Relaxed surfaces of TaMoO4 (Cmmm)

Miller indices refer to the conventional cell with roughly a = 6.8 Å, b = 6.9 Å, c = 3.2 Å. A slab's termination, or an adsorbate's site, needn't be the most stable one. Unless it was free, the lattice is the bulk crystal's, which may come from another functional.

A (010) slab (8 Mo, 32 O and 8 Ta atoms), relaxed in r2SCAN+U:
48
Lattice="6.2435 0 0 0 6.7491 0 0 0 27.6923" pbc="T T F"
O 1.561 0 7.461
O 4.683 0 7.461
Ta 0 0 8.603
Ta 3.122 0 8.603
O 0 1.989 8.654
O 3.122 1.989 8.654
O 0 4.76 8.654
O 3.122 4.76 8.654
Mo 1.561 3.375 8.836
Mo 4.683 3.375 8.836
O 1.561 0 9.983
O 4.683 0 9.983
O 1.561 3.375 10.881
O 4.683 3.375 10.881
Mo 1.561 0 12.063
Mo 4.683 0 12.063
O 0 1.428 12.125
O 3.122 1.428 12.125
O 0 5.321 12.125
O 3.122 5.321 12.125
Ta 0 3.375 12.197
Ta 3.122 3.375 12.197
O 1.561 3.375 13.431
O 4.683 3.375 13.431
O 1.561 0 14.261
O 4.683 0 14.261
Ta 0 0 15.496
Ta 3.122 0 15.496
O 0 1.946 15.567
O 3.122 1.946 15.567
Mo 1.561 3.375 15.629
Mo 4.683 3.375 15.629
O 0 4.803 15.567
O 3.122 4.803 15.567
O 1.561 0 16.811
O 4.683 0 16.811
O 1.561 3.375 17.709
O 4.683 3.375 17.709
Mo 1.561 0 18.856
Mo 4.683 0 18.856
O 0 1.385 19.039
O 3.122 1.385 19.039
O 0 5.364 19.039
O 3.122 5.364 19.039
Ta 0 3.375 19.09
Ta 3.122 3.375 19.09
O 1.561 3.375 20.232
O 4.683 3.375 20.232
